Relaxed crystal structures

Fe3Ga (Fm-3m), relaxed in PBEsol:
{"group": "Fm-3m", "cell": {"a": 5.666}, "sites": [["Fe", "8c", 0.25, 0.25, 0.25], ["Fe", "4a", 0, 0, 0], ["Ga", "4b", 0.5, 0.5, 0.5]]}
